Relaxed crystal structures

Li6NBrCl2 (C2/m), relaxed in HSE06:
{"group": "C2/m", "cell": {"a": 8.042, "b": 7.96, "c": 6.524, "beta": 124.52}, "sites": [["Li", "4i", 0.1283, 0, 0.8283], ["Li", "8j", 0.1614, 0.1743, 0.2261], ["N", "2a", 0, 0, 0], ["Br", "2b", 0, 0.5, 0], ["Cl", "4h", 0, 0.2235, 0.5]]}

Li4NCl (R-3m), relaxed in HSE06:
{"group": "R-3m", "cell": {"a": 3.617, "c": 19.707}, "sites": [["N", "3a", 0, 0, 0], ["Cl", "3b", 0, 0, 0.5], ["Li", "6c", 0, 0, 0.0962], ["Li", "6c", 0, 0, 0.344]]}

Li5CuN2 (P6/mmm), relaxed in HSE06:
{"group": "P6/mmm", "cell": {"a": 3.638, "c": 7.473}, "sites": [["Cu", "1a", 0, 0, 0], ["Li", "1b", 0, 0, 0.5], ["N", "2e", 0, 0, 0.2495], ["Li", "4h", "1/3", "2/3", 0.2344]]}

Li3BN2 (P42/mnm), relaxed in HSE06:
{"group": "P4_2/mnm", "cell": {"a": 4.618, "c": 5.183}, "sites": [["B", "2a", 0, 0, 0], ["Li", "2b", 0, 0, 0.5], ["Li", "4d", 0, 0.5, 0.25], ["N", "4f", 0.2045, 0.2045, 0]]}

Li7O2N (R3m), relaxed in HSE06:
{"group": "R3m", "cell": {"a": 3.391, "c": 27.545}, "sites": [["N", "3a", 0, 0, 0], ["O", "3a", 0, 0, 0.1347], ["O", "3a", 0, 0, 0.5642], ["Li", "3a", 0, 0, 0.0658], ["Li", "3a", 0, 0, 0.2165], ["Li", "3a", 0, 0, 0.3413], ["Li", "3a", 0, 0, 0.4983], ["Li", "3a", 0, 0, 0.6462], ["Li", "3a", 0, 0, 0.7899], ["Li", "3a", 0, 0, 0.9288]]}

Li7N2F (C2), relaxed in HSE06:
{"group": "C2", "cell": {"a": 6.038, "b": 3.56, "c": 10.477, "beta": 110.46}, "sites": [["Li", "2a", 0, 0, 0], ["F", "2b", 0, 0.1634, 0.5], ["N", "4c", 0.1215, -0.0001, 0.1959], ["Li", "4c", 0.241, -0.027, 0.3899], ["Li", "4c", 0.8014, -0.0001, 0.2152], ["Li", "4c", 0.4406, -0.0014, 0.1743]]}

Li7N2Cl (R-3m), relaxed in HSE06:
{"group": "R-3m", "cell": {"a": 3.604, "c": 31.265}, "sites": [["Li", "3a", 0, 0, 0], ["Cl", "3b", 0, 0, 0.5], ["N", "6c", 0, 0, 0.0613], ["Li", "6c", 0, 0, 0.122], ["Li", "6c", 0, 0, 0.278], ["Li", "6c", 0, 0, 0.3999]]}

Li4BeN2 (R-3m), relaxed in HSE06:
{"group": "R-3m", "cell": {"a": 3.579, "c": 17.33}, "sites": [["Be", "3a", 0, 0, 0], ["N", "6c", 0, 0, 0.0879], ["Li", "6c", 0, 0, 0.204], ["Li", "6c", 0, 0, 0.4085]]}

Li7O2N (R3m), relaxed in HSE06:
{"group": "R3m", "cell": {"a": 3.318, "c": 26.161}, "sites": [["N", "3a", 0, 0, 0], ["O", "3a", 0, 0, 0.7774], ["O", "3a", 0, 0, 0.5433], ["Li", "3a", 0, 0, 0.3333], ["Li", "3a", 0, 0, 0.7034], ["Li", "3a", 0, 0, 0.6219], ["Li", "3a", 0, 0, 0.0832], ["Li", "3a", 0, 0, 0.467], ["Li", "3a", 0, 0, 0.8508], ["Li", "3a", 0, 0, 0.2302]]}

Li6BN3 (R-3m), relaxed in HSE06:
{"group": "R-3m", "cell": {"a": 3.543, "c": 26.099}, "sites": [["B", "3a", 0, 0, 0], ["N", "3b", 0, 0, 0.5], ["N", "6c", 0, 0, 0.0514], ["Li", "6c", 0, 0, 0.1522], ["Li", "6c", 0, 0, 0.4286], ["Li", "6c", 0, 0, 0.282]]}

Li6BeON2 (R-3m), relaxed in HSE06:
{"group": "R-3m", "cell": {"a": 3.492, "c": 25.042}, "sites": [["Be", "3a", 0, 0, 0], ["O", "3b", 0, 0, 0.5], ["N", "6c", 0, 0, 0.0608], ["Li", "6c", 0, 0, 0.1414], ["Li", "6c", 0, 0, 0.4233], ["Li", "6c", 0, 0, 0.2814]]}

LiZnN (F-43m), relaxed in HSE06:
{"group": "F-43m", "cell": {"a": 4.867}, "sites": [["Zn", "4a", 0, 0, 0], ["Li", "4b", 0.5, 0.5, 0.5], ["N", "4c", 0.25, 0.25, 0.25]]}

Li6ZnON2 (R-3m), relaxed in HSE06:
{"group": "R-3m", "cell": {"a": 3.507, "c": 26.812}, "sites": [["Zn", "3a", 0, 0, 0], ["O", "3b", 0, 0, 0.5], ["N", "6c", 0, 0, 0.0685], ["Li", "6c", 0, 0, 0.1432], ["Li", "6c", 0, 0, 0.4281], ["Li", "6c", 0, 0, 0.2714]]}

Li4ZnN2 (R-3m), relaxed in HSE06:
{"group": "R-3m", "cell": {"a": 3.599, "c": 19.083}, "sites": [["Zn", "3a", 0, 0, 0], ["N", "6c", 0, 0, 0.096], ["Li", "6c", 0, 0, 0.2014], ["Li", "6c", 0, 0, 0.4203]]}

Li7N2Cl (P-3m1), relaxed in HSE06:
{"group": "P-3m1", "cell": {"a": 3.499, "c": 10.043}, "sites": [["Li", "1a", 0, 0, 0], ["Cl", "1b", 0, 0, 0.5], ["N", "2d", "1/3", "2/3", 0.1677], ["Li", "2d", "1/3", "2/3", 0.3584], ["Li", "2d", "1/3", "2/3", 0.8696], ["Li", "2c", 0, 0, 0.2186]]}

Li4NF (I41/a), relaxed in HSE06:
{"group": "I4_1/a", "origin": 1, "cell": {"a": 4.827, "c": 9.808}, "sites": [["N", "4a", 0, 0, 0], ["F", "4b", 0, 0, 0.5], ["Li", "16f", 0.2022, 0.3145, 0.0887]]}
